Relaxed surfaces of Cu3Al (Pmmn)

Miller indices refer to the conventional cell with roughly a = 4.2 Å, b = 5.1 Å, c = 4.5 Å. A slab's termination, or an adsorbate's site, needn't be the most stable one. Unless it was free, the lattice is the bulk crystal's, which may come from another functional.

A (001) slab with CO added as an adsorbate (Al8CCu24O), relaxed in RPBE with the first 16 atoms held:
34
Lattice="4.2818 5.2439 0 -4.2818 5.2439 0 0 0 21.8206" pbc="T T F"
Cu 1.07 2.618 5.949
Cu -3.211 5.248 5.949
Cu 1.07 5.248 5.949
Cu 1.07 7.862 5.949
Cu -1.07 1.311 6.537
Al -1.07 3.933 6.511
Al 3.211 3.933 6.511
Cu -1.07 6.555 6.537
Al 1.07 1.311 8.144
Al 1.07 6.555 8.144
Cu -3.211 3.933 8.199
Cu 1.07 3.933 8.199
Cu -1.07 2.626 8.882
Cu -1.07 5.24 8.882
Cu 3.211 5.24 8.882
Cu -1.07 7.87 8.882
Cu 1.072 2.623 10.417
Cu -3.213 5.253 10.416
Cu 1.072 5.253 10.416
Cu 1.069 7.867 10.417
Cu -1.07 1.32 11.094
Al 3.211 3.933 11.151
Al -1.07 3.964 11.214
Cu -1.07 6.525 11.184
Cu -3.214 3.943 12.737
Cu 1.073 3.943 12.737
Al 1.069 1.328 12.758
Al 1.072 6.572 12.758
Cu -1.07 2.61 13.344
Cu 3.211 5.253 13.332
Cu -1.07 7.906 13.346
Cu -1.07 5.258 13.549
C -1.07 5.226 15.428
O -1.07 5.163 16.578

A (001) slab with CO added as an adsorbate (Al8CCu24O), relaxed in RPBE with the first 16 atoms held:
34
Lattice="4.2818 5.2439 0 -4.2818 5.2439 0 0 0 21.8206" pbc="T T F"
Cu 1.07 2.618 5.949
Cu -3.211 5.248 5.949
Cu 1.07 5.248 5.949
Cu 1.07 7.862 5.949
Cu -1.07 1.311 6.537
Al -1.07 3.933 6.511
Al 3.211 3.933 6.511
Cu -1.07 6.555 6.537
Al 1.07 1.311 8.144
Al 1.07 6.555 8.144
Cu -3.211 3.933 8.199
Cu 1.07 3.933 8.199
Cu -1.07 2.626 8.882
Cu -1.07 5.24 8.882
Cu 3.211 5.24 8.882
Cu -1.07 7.87 8.882
Cu 1.08 2.607 10.43
Cu -3.221 5.259 10.43
Cu 1.08 5.258 10.43
Cu 1.06 7.851 10.43
Cu -1.071 1.342 11.15
Al -1.071 3.933 11.117
Cu -1.071 6.523 11.15
Al 3.212 3.933 11.167
Cu 1.12 3.933 12.704
Cu 1.023 9.177 12.702
Al -3.211 6.554 12.804
Al 1.071 6.556 12.804
Cu -1.07 2.629 13.421
Cu -1.07 5.237 13.421
Cu 3.212 5.249 13.377
Cu -1.07 7.861 13.377
C -1.04 3.933 14.934
O -1.019 3.933 16.101

A (100) slab with CO added as an adsorbate (Al8CCu24O), relaxed in RPBE with the first 16 atoms held:
34
Lattice="4.5922 5.2439 0 -4.5922 5.2439 0 0 0 20.5627" pbc="T T F"
Cu 0.739 1.311 5.81
Cu -1.553 2.632 5.82
Al 0.731 3.933 5.76
Cu -1.553 5.234 5.82
Cu 3.04 5.234 5.82
Cu 0.739 6.555 5.81
Cu -1.553 7.876 5.82
Al 0.731 9.177 5.76
Al -0.761 1.311 7.932
Al -0.761 6.555 7.932
Cu 1.545 2.635 7.961
Cu -0.742 3.933 8
Cu -3.047 5.231 7.961
Cu 1.545 5.231 7.961
Cu 1.545 7.879 7.961
Cu -0.742 9.177 8
Cu 0.752 1.335 10.071
Cu -1.558 2.617 10.08
Al 0.778 3.933 10.113
Cu -1.558 5.249 10.079
Cu 3.048 5.255 10.103
Cu 0.752 6.531 10.071
Cu -1.544 7.855 10.102
Al 0.727 9.177 10.145
Al -0.751 1.334 12.243
Cu -0.792 3.933 12.208
Cu -3.072 5.249 12.233
Al -0.751 6.531 12.242
Cu 1.521 7.86 12.234
Cu 1.531 2.599 12.32
Cu 1.531 5.267 12.321
Cu -0.782 9.177 12.341
C 2.187 3.932 13.732
O 2.21 3.931 14.911

A (100) slab with CO added as an adsorbate (Al8CCu24O), relaxed in RPBE with the first 16 atoms held:
34
Lattice="4.5922 5.2439 0 -4.5922 5.2439 0 0 0 20.5627" pbc="T T F"
Cu 0.739 1.311 5.81
Cu -1.553 2.632 5.82
Al 0.731 3.933 5.76
Cu -1.553 5.234 5.82
Cu 3.04 5.234 5.82
Cu 0.739 6.555 5.81
Cu -1.553 7.876 5.82
Al 0.731 9.177 5.76
Al -0.761 1.311 7.932
Al -0.761 6.555 7.932
Cu 1.545 2.635 7.961
Cu -0.742 3.933 8
Cu -3.047 5.231 7.961
Cu 1.545 5.231 7.961
Cu 1.545 7.879 7.961
Cu -0.742 9.177 8
Cu 0.746 6.56 10.035
Cu 0.758 1.346 10.117
Cu -1.547 2.609 10.082
Al 0.775 3.93 10.14
Cu -1.538 5.253 10.069
Cu 3.054 5.262 10.078
Cu -1.567 7.857 10.14
Al 0.76 9.182 10.106
Cu -0.781 3.94 12.211
Cu -3.039 5.239 12.216
Cu 1.552 5.284 12.219
Al -0.709 6.534 12.237
Cu 1.547 7.86 12.228
Cu -0.705 9.198 12.218
Al -0.766 1.298 12.263
Cu 1.564 2.625 12.382
C 1.643 3.008 14.216
O 1.659 3.202 15.354
